Relaxed structures from a DFT study of interstitial H near the interface of amorphous ZrO2 on amorphous Al2O3

They can include metastable forms and reference structures, such as a clean host or a free molecule. Learned potentials proposed many of the starting structures, and made any amorphous part.

A periodic cell (Al104HO316Zr80, charge +1), relaxed in HSE06:
501
Lattice="11 11 0 -11 11 0 0 0 23.5601" pbc="T T T"
O 0.694 4.526 0.146
Zr 0.009 6.58 0.131
Al 3.265 7.149 0.087
O 0.701 15.521 0.129
Zr 0.002 17.547 0.211
Zr 1.125 20.495 0.332
Zr 1.08 9.478 0.397
Zr -6.394 13.229 0.429
O -1.413 3.098 0.518
O 3.726 5.43 0.549
O -3.887 7.246 0.509
O 6.98 7.224 0.511
O -8.704 11.178 0.512
Zr 4.605 13.253 0.45
O -1.404 14.075 0.525
O 3.85 16.363 0.505
O 2.28 11.153 0.593
Zr -2.889 12.773 0.785
Zr 8.091 12.814 0.794
O -0.917 8.288 1.024
Zr -2.957 8.908 1.002
Zr 7.934 8.883 1.039
Zr -6.535 10 1.048
O -1.125 19.163 1.033
Zr 4.416 10.002 1.051
O 1.617 7.568 1.267
O 4.333 7.777 1.441
O -2.45 10.934 1.427
O 8.498 10.948 1.38
O -6.663 7.717 1.452
O 1.355 18.651 1.466
O -3.59 4.974 1.605
O -3.594 15.976 1.584
O 0.856 1.975 1.652
O -4.708 9.77 1.723
O 0.824 12.925 1.668
O 6.236 9.809 1.758
Zr 5.347 5.792 1.876
Zr -5.647 5.724 1.965
O -6.661 12.02 1.982
O 4.316 12.064 2.012
O -6.024 14.632 2
O -0.795 5.866 2.104
O 4.977 14.654 2.069
O -0.818 16.746 2.091
Zr 0.001 3.839 2.16
Zr -0.037 14.783 2.171
O 0.585 20.967 2.255
O 0.695 9.831 2.377
O -7.826 9.812 2.61
O -4.043 12.599 2.599
O 6.931 12.651 2.568
O 3.264 9.857 2.708
Zr -8.986 11.599 2.741
Zr 2.046 11.591 2.774
Zr -0.363 19.174 2.947
O 1.61 15.307 3.038
O 1.59 4.326 3.11
Zr -0.367 8.056 3.052
O -2.513 8.914 3.083
O 8.479 9 3.089
Zr 2.967 18.882 3.24
O 6.683 6.718 3.339
Zr 2.973 7.902 3.251
Zr -2.703 5.339 3.398
O 3.937 6.11 3.37
O -4.351 6.669 3.417
Zr -3.557 10.751 3.38
Zr 7.403 10.809 3.359
Zr -2.696 16.359 3.362
O 3.91 17.094 3.398
O -1.511 3.6 3.566
Zr -5.825 13.364 3.591
Zr 5.169 13.355 3.634
O -1.508 14.597 3.614
O 1.24 7.088 3.907
O 1.22 18.06 3.969
O -7.71 12.55 4.098
O 3.256 12.625 4.116
O -4.047 14.945 4.2
O -1.983 11.7 4.26
O 9.002 11.702 4.252
O 6.976 14.957 4.252
O -1.552 17.996 4.315
O -1.615 6.945 4.397
O -4.901 9.614 4.477
O 6.127 9.636 4.467
O -10.042 11.748 4.452
O 0.975 11.714 4.489
Zr 2.693 4.958 4.623
Zr 2.677 15.865 4.575
O -6.577 14.877 4.712
Zr 7.512 7.979 4.839
O 4.431 14.889 4.765
O -0.011 20.05 4.83
Zr -3.532 7.947 4.897
O -0.096 8.955 4.962
Zr -2.68 13.512 5.037
Zr 8.357 13.509 5.035
O -7.515 8.432 5.075
O 3.497 8.37 5.119
O -4.563 12.545 5.226
O 6.461 12.514 5.161
Zr -0.601 10.816 5.539
Zr 10.382 10.831 5.546
O 1.719 14.367 5.624
O 1.827 3.38 5.663
O 8.585 9.542 5.729
O -2.48 9.59 5.693
O -3.444 17.018 5.67
O -3.48 6.011 5.797
Zr 0.178 18.186 5.795
Zr -8.671 12.388 5.944
Zr 2.339 12.402 5.984
Zr -5.13 15.74 5.968
O 1.617 5.908 6.149
Zr -0.078 7.133 6.061
Zr 4.819 9.44 6.124
Zr 5.866 15.739 6.063
Zr -6.214 9.458 6.16
O 1.754 16.87 6.15
O -0.957 1.932 6.292
O -0.768 5.161 6.313
O -6.863 11.415 6.335
O 4.177 11.405 6.253
O -0.979 12.946 6.302
O 4.169 5.876 6.418
O -0.727 16.465 6.464
O 6.495 8.297 6.593
O 4.276 16.941 6.581
O -3.231 3.466 6.72
O -4.497 8.35 6.664
O -3.211 14.586 6.672
O -9.701 10.847 6.752
O 1.309 10.874 6.797
Zr 0.767 4.104 7.233
O 4.892 14.229 7.234
O -6.069 14.284 7.214
Zr 0.75 15.166 7.228
O 1.136 8.073 7.44
Zr 5.787 12.362 7.426
O 1.086 19.053 7.4
Zr -5.248 12.425 7.47
Zr -2.525 16.404 7.52
Zr -2.461 5.243 7.559
Zr 2.916 6.873 7.629
Zr 7.879 9.536 7.631
Zr -3.173 9.727 7.588
O 9.963 10.448 7.602
O -1.063 10.461 7.588
O 7.802 11.753 7.619
O -1.543 7.281 7.684
O -3.195 11.841 7.682
Zr 2.936 17.865 7.753
O 1.644 2.308 7.925
O 3.802 8.692 7.94
O 5.856 10.301 7.917
O -5.162 10.368 7.934
O 1.635 13.383 7.904
O -2.051 18.564 7.895
O -7.233 8.741 7.977
O -4.57 16.344 7.953
O -4.524 5.205 8.062
Zr -1.471 1.579 8.256
Zr -1.411 12.641 8.261
O -0.95 3.714 8.444
Zr 0.771 9.848 8.439
O -0.993 14.759 8.392
Zr 0.779 20.869 8.431
O 1.62 5.427 8.535
O 1.58 16.422 8.579
O 3.993 11.922 8.808
O -6.917 12.03 8.973
Zr -5.838 15.236 9.036
Zr 5.104 15.174 9.07
O -4.764 13.447 9.233
O 6.169 13.36 9.226
O 0.085 11.732 9.447
O 0.011 0.742 9.53
O 4.127 6.062 9.453
O -2.599 9.256 9.48
Zr 4.373 9.983 9.502
O 4.125 17.04 9.464
O -2.351 5.584 9.58
O 8.468 9.49 9.641
Zr -6.641 10.053 9.561
O -2.38 16.627 9.572
Zr 2.39 12.756 9.719
O 3.301 3.623 9.803
O 2.242 10.332 9.815
O -8.77 10.453 9.777
Zr -8.73 12.766 9.8
Zr -1.489 7.438 9.914
O 3.158 14.659 9.865
Zr -1.559 18.562 9.941
O 0.105 19.718 10.033
O -2.07 2.176 10.122
O 0.081 8.751 10.078
O -5.207 8.524 10.209
O 5.853 8.453 10.173
O -1.855 13.209 10.242
O 2.294 18.372 10.302
O 2.296 7.381 10.368
Zr 2.195 5.307 10.482
Zr -1.39 15.188 10.546
Zr -1.369 4.047 10.618
Zr 2.064 16.33 10.561
O 0.883 3.713 10.651
O 5.845 10.918 10.651
O -5.075 10.982 10.7
O 0.653 14.72 10.775
O -0.324 6.065 11.094
Zr 4.552 7.237 11.112
Zr -6.511 7.263 11.087
Zr 5.822 12.848 11.15
Zr -5.425 12.906 11.098
O -5.312 15.05 11.081
O 5.658 14.999 11.072
O -0.347 17.099 11.092
Zr -3.659 9.625 11.201
Zr 7.285 9.638 11.25
O -7.344 9.112 11.43
O 3.753 9.078 11.439
Zr -0.657 11.819 11.389
O 3.891 12.601 11.41
Zr -0.82 0.844 11.458
Zr 1.655 8.963 11.522
O -7.32 12.572 11.486
O -2.519 7.847 11.586
O 1.467 12.449 11.598
O -2.547 18.868 11.637
Zr 1.56 19.935 11.576
O 1.274 1.421 11.767
O -2.566 11.258 12.034
O 8.161 11.421 11.965
O -0.815 2.73 12.235
O -2.725 4.47 12.151
O 3.284 5.891 12.214
O -4.815 6.548 12.197
O 6.247 6.515 12.228
O -2.625 15.347 12.176
O 3.26 16.909 12.207
Al -4.451 4.816 12.292
Al -4.359 15.786 12.3
O -0.06 21.099 12.296
Al 0.89 3.167 12.374
O 0.006 10.174 12.354
Al 0.923 14.07 12.434
Al 2.875 12.213 12.836
Al -0.205 6.265 12.86
Al -8.288 12.203 12.942
O -4.515 12.976 12.904
O -0.522 13.154 12.905
Al -0.218 17.245 12.877
O 6.513 13.183 13.022
O 1.14 18.432 13.007
Al -3.427 7.34 13.095
O 1.126 7.48 13.079
O -4.02 9.09 13.14
O 0.688 4.775 13.225
O 6.996 9.095 13.221
O 0.71 15.737 13.189
Al -3.413 18.335 13.165
O 2.208 10.494 13.334
O -8.905 10.449 13.426
O 2.205 2.882 13.561
Al -2.856 12.144 13.611
Al 8.134 12.378 13.558
O 2.276 13.831 13.566
O -1.871 6.332 13.69
O -1.873 17.265 13.696
Al 2.83 6.545 13.826
O 4.336 11.621 13.804
Al 2.76 17.581 13.809
O -6.79 11.643 13.859
O 9.834 11.761 13.851
Al -2.57 4.578 14.146
O -4.355 4.666 14.064
O -7.463 8.185 14.138
O 3.602 8.167 14.126
Al 0.385 10.65 14.078
O -4.323 15.554 14.054
Al 0.307 21.666 14.069
Al -2.536 15.461 14.211
H 0.695 8.397 14.337
Al 3.63 10.013 14.412
Al -5.378 12.501 14.396
Al 5.652 12.549 14.443
O -2.313 2.852 14.475
Al -7.429 10.011 14.457
O -1.402 11.222 14.548
O -2.387 13.684 14.465
O 4.438 5.842 14.662
O 4.397 16.873 14.66
Al -4.155 9.584 14.845
O -4.046 11.379 14.77
O 7.059 11.486 14.758
Al 1.51 15.076 14.836
Al 1.527 4.068 14.854
O 6.805 7.281 14.928
O -4.218 7.396 14.913
Al 6.869 9.722 14.869
O 0.436 9.09 15.016
O 0.853 1.178 15.102
Al -0.761 2.121 15.113
O 0.832 12.091 15.105
Al -0.766 13.089 15.059
Al -6.117 7.543 15.193
Al 4.945 7.522 15.194
O 1.952 16.813 15.245
O 1.987 5.806 15.252
Al -5.549 15.589 15.319
Al 5.414 15.626 15.312
O -5.84 9.463 15.442
O 5.202 9.485 15.443
O -0.218 14.863 15.429
O -0.209 20.634 15.412
O -0.158 3.827 15.512
O -5.736 13.78 15.595
O 5.209 13.832 15.584
O -2.723 9.194 15.836
O 8.212 9.175 15.874
O 3.092 10.804 15.927
O -2.57 5.226 15.973
O -7.931 10.794 15.986
O -2.575 16.156 15.998
Al -2.787 7.343 16.099
Al -2.806 18.316 16.117
O 2.39 3.172 16.181
Al -8.819 12.328 16.24
Al 2.179 12.316 16.219
O 2.316 14.165 16.172
O -1.028 7.094 16.407
Al -1.834 10.713 16.357
O -1.042 18.071 16.403
O 9.622 12.218 16.508
Al -0.777 5.178 16.619
Al 9.312 10.421 16.57
Al -0.778 16.169 16.63
Al 0.079 8.438 16.657
O -1.264 12.484 16.661
Al 0.031 19.45 16.704
O 4.327 7.348 16.843
O -6.72 7.339 16.85
Al 2.243 6.227 16.998
Al 2.246 17.244 16.991
O -5.168 15.903 17.076
O 5.839 15.897 17.062
Al -6.682 10.309 17.217
Al 4.343 10.307 17.17
O 1.63 7.89 17.345
Al 5.489 13.411 17.349
O -0.559 9.921 17.444
Al -5.497 13.391 17.38
O 1.6 18.909 17.361
Al -3.376 4.672 17.51
O 0.691 5.495 17.539
O 5.304 11.731 17.459
O 7.232 13.858 17.543
O -5.689 11.708 17.584
O -3.787 13.905 17.644
Al -3.391 15.716 17.562
O 0.698 16.496 17.551
O -3.669 7.148 17.654
O -3.656 18.119 17.694
O 8.014 10.987 17.83
O -2.982 11.116 17.761
Al 8.497 12.667 17.756
Al -2.449 12.806 17.829
O -0.661 20.695 17.835
O -8.549 12.532 17.949
O 2.476 12.533 17.924
Al 2.503 3.374 17.976
Al -5.411 7.611 17.979
Al 5.598 7.615 18.006
Al 2.494 14.37 17.963
O -1.457 4.369 18.112
O 3.155 5.164 18.083
O 3.157 16.153 18.061
O -5.475 9.331 18.17
O 5.524 9.34 18.183
O -1.448 15.41 18.16
O -8.054 10.061 18.423
O 2.963 10.071 18.379
Al 4.858 4.977 18.637
O -6.633 14.16 18.593
O 4.374 14.157 18.581
Al 4.862 15.968 18.622
Al -4.16 10.332 18.804
Al 2.099 8.669 18.856
Al 6.85 10.253 18.887
Al 2.097 19.649 18.901
O 1.117 3.545 19.135
O 1.126 14.537 19.144
Al 0.103 5.054 19.221
Al -0.374 10.441 19.216
Al 0.129 16.045 19.241
O -1.889 2.053 19.33
O -3.424 5.126 19.254
O -5.73 6.575 19.332
O -3.419 16.149 19.311
O 5.246 6.589 19.366
Al -3.003 6.981 19.407
Al 2.649 11.507 19.435
O -1.846 13.117 19.411
Al -0.348 21.375 19.446
Al -8.368 11.509 19.461
Al -3.019 17.976 19.494
O -1.283 6.826 19.615
O -3.333 8.919 19.592
O 0.527 8.981 19.631
O 7.602 8.848 19.692
O 0.821 11.625 19.696
O -1.297 17.893 19.716
Al -2.233 3.835 19.777
O -10.191 11.636 19.756
Al -2.223 14.887 19.839
O 0.651 19.989 19.873
O 1.086 6.244 20.167
O 2.935 7.972 20.212
O 1.091 17.237 20.227
O 3.009 18.923 20.203
O 6.643 11.42 20.28
O -4.327 11.454 20.261
Al 0.937 2.316 20.39
Al 0.935 13.288 20.383
O 5.277 15.436 20.444
Al -0.03 7.575 20.544
O -1.568 10.793 20.473
O -8.308 13.011 20.477
O 2.694 13.002 20.466
O -5.71 15.436 20.453
O 9.397 10.774 20.588
Al -7.083 14.225 20.594
Al 3.91 14.225 20.598
O -0.792 4.227 20.746
Al -2.768 12.297 20.722
Al 8.212 12.271 20.704
Al -0.017 18.562 20.652
O 3.692 10.647 20.759
O -7.297 10.654 20.769
O -0.767 15.271 20.773
Al 2.643 6.33 21.017
O 7.759 14.021 21.017
Al 2.661 17.319 21.046
Al -5.246 6.082 21.105
O -3.752 7.035 21.09
O -3.212 14.054 21.087
Al 5.664 6.086 21.179
O -3.798 17.981 21.196
Al -3.759 8.77 21.296
O 2.934 4.546 21.353
Al 7.172 8.719 21.395
Al -7.049 8.915 21.362
Al 3.901 8.901 21.4
Al -5.757 11.301 21.431
O 2.928 15.543 21.377
Al 5.213 11.3 21.453
O -5.352 9.395 21.633
O -5.993 13.232 21.61
O 5.003 13.238 21.611
O 5.596 9.388 21.71
Al -4.68 14.466 21.85
Al 6.327 14.468 21.83
O -6.629 6.951 21.897
O 4.268 6.972 21.927
O 0.41 2.418 22.105
O 0.408 13.405 22.099
O 0.037 8.077 22.249
Al -1.457 10.607 22.219
Al 9.451 10.631 22.345
O 0.084 19.067 22.359
O -4.56 5.093 22.51
O -2.621 9.31 22.54
O -2.519 11.991 22.471
O 8.409 12.033 22.483
Al -0.688 3.86 22.56
O 8.312 9.304 22.601
Al -0.683 14.861 22.566
O -4.672 16.067 22.594
O 1.914 6.367 22.674
O 2.014 17.405 22.774
O -1.607 5.508 22.953
O 0.043 10.938 23.035
O -1.63 16.506 22.965
Al 2.465 4.567 23.124
O -7.837 8.901 23.068
O 3.073 8.942 23.067
Al 2.479 15.554 23.149
O 0.006 21.931 23.062
O -5.929 11.337 23.214
O 5.035 11.372 23.237
O 2.746 2.8 23.442
Al 1.254 1.57 23.483
Al -3.27 5.694 23.537
Al 1.235 12.537 23.495
O -4.454 13.672 23.503
O 6.525 13.737 23.508
O 2.733 13.78 23.468
Al -3.305 16.707 23.515
Al 3.531 18.088 23.523

A periodic cell (Al104HO316Zr80, net moment 1 μB), relaxed in HSE06:
501
Lattice="11 11 0 -11 11 0 0 0 23.5601" pbc="T T T"
Zr 0.006 6.584 0.142
Al 3.265 7.149 0.087
O 0.704 15.524 0.129
O 0.696 4.529 0.152
Zr 0.005 17.552 0.21
Zr 1.123 20.498 0.338
Zr 1.08 9.482 0.404
Zr -6.383 13.231 0.422
O -1.411 3.1 0.524
O 3.728 5.429 0.545
O 6.993 7.223 0.508
O -3.892 7.261 0.513
O -8.706 11.178 0.514
Zr 4.608 13.251 0.453
O -1.399 14.078 0.526
O 3.845 16.37 0.51
O 2.282 11.156 0.588
Zr -2.882 12.762 0.779
Zr 8.096 12.815 0.796
O -0.92 8.292 1.032
Zr -2.967 8.936 1.026
Zr 7.941 8.883 1.035
O -1.109 19.18 1.028
Zr -6.528 10.003 1.059
Zr 4.421 9.996 1.051
O 1.625 7.57 1.265
O 4.339 7.772 1.438
O -2.428 10.933 1.417
O 8.507 10.949 1.376
O -6.66 7.723 1.457
O 1.363 18.65 1.464
O -3.591 4.984 1.606
O -3.592 15.975 1.587
O 0.864 1.983 1.656
O -4.709 9.794 1.749
O 0.831 12.931 1.666
O 6.244 9.808 1.751
Zr 5.348 5.787 1.876
Zr -5.645 5.731 1.965
O -6.679 12.024 1.975
O 4.318 12.06 2.012
O -6.02 14.63 1.993
O -0.792 5.866 2.106
O 4.98 14.654 2.064
O -0.815 16.757 2.087
Zr 0.012 3.848 2.174
Zr -0.032 14.788 2.165
O 0.591 20.969 2.261
O 0.693 9.841 2.378
O -4.063 12.583 2.531
O -7.821 9.814 2.62
O 6.933 12.647 2.563
O 3.259 9.851 2.698
Zr -8.976 11.603 2.745
Zr 2.057 11.598 2.772
Zr -0.355 19.172 2.948
O 1.612 15.31 3.04
O 1.593 4.332 3.132
Zr -0.387 8.078 3.06
O -2.522 8.929 3.097
O 8.487 8.997 3.082
Zr 2.966 7.893 3.243
O 6.681 6.716 3.335
Zr 2.976 18.889 3.261
Zr -2.702 5.341 3.404
O 3.934 6.095 3.364
O -4.355 6.675 3.417
Zr 7.415 10.809 3.359
Zr -2.694 16.359 3.369
O 3.913 17.1 3.403
Zr -3.561 10.786 3.455
O -1.505 3.606 3.574
Zr -5.802 13.342 3.572
Zr 5.175 13.358 3.634
O -1.492 14.614 3.615
O 1.216 7.124 3.916
O 1.226 18.062 3.973
O -7.69 12.527 4.106
O 3.263 12.634 4.112
O -1.912 11.742 4.178
O 9.012 11.707 4.248
O -4.041 14.921 4.188
O 6.977 14.954 4.246
O -1.543 17.999 4.312
O -1.624 6.948 4.393
O -4.939 9.57 4.467
O 6.139 9.633 4.455
O 0.991 11.719 4.484
O -10.033 11.752 4.454
Zr 2.733 4.932 4.645
Zr 2.679 15.866 4.578
O -6.549 14.841 4.719
Zr 7.521 7.975 4.832
O 4.436 14.896 4.756
O -0.005 20.05 4.83
Zr -3.536 7.955 4.883
O -0.139 8.961 4.98
Zr -2.652 13.507 5.019
Zr 8.363 13.512 5.039
O -7.525 8.434 5.101
O 3.508 8.363 5.093
O -4.466 12.419 5.074
O 6.468 12.514 5.157
Zr -0.603 10.838 5.527
Zr 10.391 10.834 5.545
O -2.55 9.706 5.636
O 1.732 14.365 5.634
O -3.419 16.996 5.638
O 1.852 3.362 5.674
O 8.591 9.547 5.717
O -3.479 6.012 5.781
Zr 0.179 18.186 5.803
Zr -8.654 12.376 5.951
Zr 2.346 12.39 5.988
Zr -5.107 15.727 5.964
O 1.637 5.894 6.132
Zr -0.05 7.13 6.05
Zr 4.826 9.432 6.111
Zr 5.869 15.743 6.058
Zr -6.199 9.459 6.168
O 4.175 11.394 6.233
O 1.758 16.872 6.153
O -0.95 1.936 6.291
O -0.761 5.169 6.316
O -0.993 12.928 6.303
O 4.179 5.851 6.396
O -6.836 11.424 6.357
O -0.715 16.447 6.446
O 6.509 8.278 6.577
O 4.277 16.945 6.577
O -3.222 3.477 6.714
O -4.474 8.348 6.666
O -9.691 10.835 6.749
O -3.213 14.57 6.656
O 1.294 10.874 6.786
Zr 0.766 4.095 7.231
O 4.895 14.235 7.22
O -6.019 14.276 7.226
Zr 0.758 15.162 7.234
O 1.156 8.061 7.427
Zr 5.793 12.366 7.423
O 1.089 19.054 7.405
Zr -2.505 16.392 7.512
Zr -2.459 5.263 7.55
Zr 2.938 6.853 7.635
Zr 7.883 9.537 7.618
Zr -3.16 9.729 7.583
O 9.967 10.449 7.597
O -1.076 10.451 7.569
O 7.81 11.758 7.614
Zr -5.259 12.414 7.574
O -1.557 7.309 7.661
O -3.208 11.844 7.729
Zr 2.94 17.869 7.75
O 1.643 2.289 7.934
O 3.819 8.677 7.903
O 5.875 10.297 7.863
O 1.622 13.37 7.912
O -4.544 16.358 7.931
O -2.024 18.546 7.874
O -7.23 8.737 7.99
O -5.154 10.342 7.957
O -4.525 5.217 8.052
Zr -1.471 1.586 8.26
Zr -1.412 12.633 8.278
O -0.945 3.712 8.447
Zr 0.764 9.832 8.438
O -0.995 14.756 8.386
Zr 0.778 20.874 8.435
O 1.586 5.422 8.517
O 1.581 16.424 8.581
O 4.024 11.95 8.773
O -6.88 12.029 9.003
Zr 5.108 15.177 9.062
Zr -5.807 15.279 9.052
O 6.192 13.392 9.204
O -4.742 13.463 9.273
O 4.114 6.05 9.427
O -0.002 0.737 9.537
O -2.598 9.27 9.489
Zr 4.393 9.979 9.476
O 0.051 11.697 9.453
O 4.125 17.046 9.467
O -2.345 5.591 9.566
O 8.457 9.465 9.626
Zr -6.639 10.042 9.581
O -2.377 16.62 9.565
O 2.253 10.361 9.74
Zr 2.422 12.736 9.704
O 3.341 3.595 9.759
O -8.766 10.471 9.77
Zr -8.748 12.776 9.821
Zr -1.482 7.448 9.923
O 3.162 14.658 9.86
Zr -1.561 18.556 9.938
O 0.104 19.719 10.034
O -2.085 2.182 10.117
O 0.101 8.71 10.057
O -5.213 8.523 10.227
O 5.816 8.476 10.18
O -1.845 13.212 10.253
O 2.286 18.366 10.318
Zr 2.274 5.293 10.447
O 2.361 7.389 10.384
O 5.916 10.964 10.532
Zr -1.361 4.06 10.614
Zr -1.397 15.185 10.556
Zr 2.065 16.32 10.561
O 0.925 3.705 10.657
O -5.087 10.986 10.726
O 0.649 14.725 10.781
O -0.356 6.057 11.116
Zr -6.518 7.258 11.095
Zr 5.871 12.848 11.13
Zr -5.45 12.917 11.112
O 5.665 15.002 11.063
O -5.325 15.057 11.099
O -0.353 17.099 11.099
Zr 4.417 7.304 11.224
Zr -3.657 9.634 11.206
Zr 7.234 9.6 11.218
O -7.357 9.11 11.436
O 3.797 9.266 11.391
Zr -0.642 11.794 11.401
O 3.932 12.59 11.398
Zr 1.728 8.97 11.541
Zr 10.155 11.838 11.46
O -7.346 12.585 11.501
O -2.528 7.854 11.591
O 1.49 12.445 11.582
O -2.556 18.853 11.63
Zr 1.546 19.927 11.586
O 1.255 1.411 11.781
O -2.565 11.26 12.041
O 8.143 11.423 11.964
O -0.823 2.729 12.213
O -2.729 4.475 12.151
O -4.824 6.545 12.207
O -2.642 15.358 12.178
O 3.257 16.9 12.215
Al -4.455 4.812 12.295
O 3.195 5.785 12.251
O 6.217 6.526 12.268
Al -4.38 15.813 12.311
O -0.072 21.088 12.302
Al 0.881 3.174 12.379
O 0.007 10.173 12.377
Al 0.934 14.061 12.43
Al 2.899 12.21 12.819
Al -0.221 6.257 12.877
O -4.527 12.966 12.911
O -0.499 13.14 12.917
Al -0.223 17.238 12.883
Al -8.31 12.203 12.955
O 6.516 13.196 13.024
O 1.135 18.427 13.017
Al -3.435 7.343 13.096
O 1.106 7.452 13.138
O -4.029 9.091 13.148
O 6.99 9.1 13.215
O 0.711 15.729 13.194
Al -3.429 18.338 13.16
O 0.613 4.745 13.273
O -8.914 10.441 13.433
O 2.213 10.512 13.359
O 2.185 2.878 13.576
Al -2.864 12.141 13.614
Al 8.131 12.377 13.554
O 2.288 13.823 13.563
O -1.898 6.34 13.704
O -1.876 17.263 13.704
Al 2.766 6.559 13.812
O 4.352 11.619 13.799
O 9.833 11.764 13.849
Al 2.755 17.576 13.813
O -6.803 11.641 13.864
Al -2.575 4.579 14.144
O -4.361 4.662 14.07
O -7.465 8.18 14.143
O 3.617 8.168 14.093
Al 0.392 10.648 14.089
O -4.334 15.543 14.063
Al 0.298 21.662 14.069
Al -2.549 15.46 14.207
H 0.68 8.385 14.335
Al 3.641 10.021 14.412
Al -5.388 12.495 14.401
Al 5.658 12.555 14.437
O -2.308 2.854 14.47
Al -7.438 10.007 14.461
O -2.386 13.684 14.455
O -1.408 11.221 14.555
O 4.421 5.838 14.666
O 4.391 16.866 14.672
O -4.053 11.377 14.778
O 7.059 11.488 14.762
Al 1.509 15.071 14.835
Al 1.509 4.065 14.864
O 6.8 7.284 14.933
O -4.231 7.398 14.923
Al -4.162 9.581 14.852
Al 6.865 9.72 14.863
O 0.437 9.087 15.023
O 0.847 1.168 15.111
Al -0.764 2.118 15.12
O 0.827 12.088 15.125
Al -0.767 13.085 15.055
Al -6.121 7.538 15.199
Al 4.937 7.506 15.182
O 1.948 16.81 15.249
O 1.973 5.799 15.266
Al -5.569 15.585 15.318
Al 5.411 15.62 15.32
O 5.198 9.486 15.445
O -0.215 14.857 15.436
O -0.218 20.63 15.413
O -5.849 9.464 15.451
O -0.161 3.807 15.559
O -5.747 13.775 15.6
O 5.212 13.821 15.597
O -2.728 9.19 15.841
O 8.206 9.175 15.876
O 3.108 10.818 15.93
O -2.573 5.222 15.98
O -7.938 10.791 15.992
O -2.578 16.15 16
Al -2.79 7.337 16.098
Al -2.809 18.315 16.113
O 2.387 3.168 16.188
Al -8.824 12.326 16.245
Al 2.183 12.32 16.219
O 2.323 14.168 16.172
O -1.032 7.09 16.415
Al -1.838 10.712 16.357
O -1.046 18.068 16.406
O 9.615 12.213 16.51
Al -0.78 5.174 16.632
Al 9.305 10.419 16.572
Al -0.78 16.164 16.63
Al 0.075 8.436 16.657
O -1.275 12.486 16.659
Al 0.026 19.448 16.705
O 4.318 7.348 16.836
O -6.725 7.339 16.858
Al 2.236 6.224 17.002
Al 2.244 17.242 16.992
O -5.178 15.898 17.078
O 5.837 15.898 17.068
Al -6.682 10.305 17.216
Al 4.344 10.303 17.174
O 1.625 7.889 17.349
O -0.563 9.919 17.447
Al -5.504 13.391 17.383
Al 5.491 13.4 17.363
O 1.596 18.908 17.362
Al -3.379 4.674 17.517
O 5.314 11.719 17.506
O 0.685 5.498 17.555
O -5.696 11.709 17.586
O 7.231 13.857 17.553
Al -3.4 15.718 17.56
O 0.696 16.494 17.552
O -3.669 7.145 17.659
O -3.793 13.904 17.65
O -3.661 18.113 17.69
O 8.012 10.987 17.834
O -2.986 11.112 17.765
Al 8.498 12.666 17.761
Al -2.456 12.803 17.83
O -0.664 20.694 17.836
O 2.481 12.535 17.925
Al 2.495 3.372 17.981
Al -5.411 7.609 17.982
Al 5.591 7.606 17.996
O -8.557 12.529 17.955
Al 2.495 14.371 17.964
O -1.464 4.371 18.125
O 3.148 5.162 18.09
O 3.156 16.153 18.064
O -5.474 9.329 18.172
O 5.516 9.328 18.183
O -1.446 15.409 18.164
O -8.052 10.059 18.426
O 2.958 10.07 18.378
Al 4.85 4.974 18.639
O -6.64 14.157 18.598
O 4.375 14.158 18.587
Al 4.862 15.968 18.628
Al -4.158 10.324 18.81
Al 2.096 8.668 18.857
Al 6.832 10.262 18.88
Al 2.096 19.647 18.902
O 1.111 3.543 19.144
O 1.128 14.536 19.145
Al 0.098 5.055 19.233
Al -0.374 10.44 19.216
Al 0.128 16.041 19.24
O -1.887 2.053 19.335
O -3.43 5.126 19.262
O -5.731 6.576 19.338
O -3.419 16.151 19.309
O 5.241 6.586 19.362
Al -3.006 6.981 19.414
Al 2.65 11.507 19.434
O -1.841 13.112 19.408
Al -0.351 21.373 19.447
Al -8.369 11.506 19.465
Al -3.023 17.981 19.488
O -1.286 6.826 19.626
O -3.336 8.913 19.601
O 0.526 8.98 19.635
O 7.597 8.855 19.683
O 0.821 11.625 19.694
O -1.301 17.898 19.714
Al -2.237 3.835 19.783
O -10.193 11.632 19.763
Al -2.223 14.885 19.834
O 0.65 19.987 19.87
O 1.082 6.244 20.177
O 2.933 7.971 20.212
O 1.088 17.236 20.226
O 3.007 18.923 20.206
O 6.641 11.419 20.284
O -4.326 11.45 20.261
Al 0.935 2.311 20.397
Al 0.934 13.287 20.383
O -1.567 10.786 20.473
O -8.31 13.008 20.481
O 2.693 13.001 20.468
O -5.712 15.436 20.453
O 5.274 15.438 20.451
Al -0.032 7.577 20.552
O 9.396 10.773 20.59
Al -7.086 14.224 20.594
Al 3.908 14.225 20.603
Al -0.02 18.561 20.649
Al -2.766 12.293 20.717
Al 8.21 12.27 20.706
O -0.798 4.229 20.756
O 3.693 10.647 20.758
O -7.298 10.653 20.772
O -0.769 15.269 20.773
Al 2.642 6.33 21.019
O 7.751 14.018 21.015
Al 2.658 17.32 21.049
Al -5.249 6.083 21.112
O -3.754 7.032 21.099
O -3.216 14.05 21.073
Al 5.666 6.087 21.175
O -3.802 17.988 21.187
Al -3.758 8.766 21.308
O 2.933 4.546 21.352
Al 7.172 8.725 21.387
Al -7.051 8.914 21.368
Al 3.901 8.9 21.4
Al -5.756 11.298 21.432
O 2.925 15.544 21.379
Al 5.212 11.299 21.455
O -5.354 9.393 21.633
O -5.993 13.229 21.605
O 5.001 13.239 21.615
O 5.595 9.388 21.709
Al -4.678 14.466 21.844
Al 6.325 14.47 21.835
O -6.633 6.953 21.903
O 4.269 6.971 21.925
O 0.412 2.422 22.112
O 0.411 13.407 22.099
Al -1.457 10.601 22.222
O 0.034 8.08 22.256
Al 9.452 10.633 22.346
O 0.082 19.066 22.354
O -4.562 5.095 22.518
O -2.625 9.311 22.549
O -2.515 11.991 22.462
O 8.412 12.036 22.483
Al -0.688 3.864 22.57
O 8.311 9.306 22.596
Al -0.681 14.862 22.567
O -4.664 16.069 22.587
O 1.914 6.367 22.675
O 2.012 17.408 22.774
O -1.608 5.513 22.959
O 0.047 10.939 23.03
O -1.627 16.506 22.963
Al 2.465 4.567 23.124
O -7.839 8.903 23.072
O 3.077 8.943 23.067
O 0.006 21.932 23.062
O -5.923 11.335 23.215
O 5.036 11.37 23.237
Al 2.481 15.557 23.152
O 2.753 2.801 23.44
Al 1.26 1.576 23.489
Al -3.272 5.711 23.54
Al 1.236 12.538 23.494
O -4.448 13.675 23.489
O 6.527 13.735 23.509
O 2.737 13.784 23.468
Al -3.3 16.702 23.519
Al 3.524 18.096 23.532
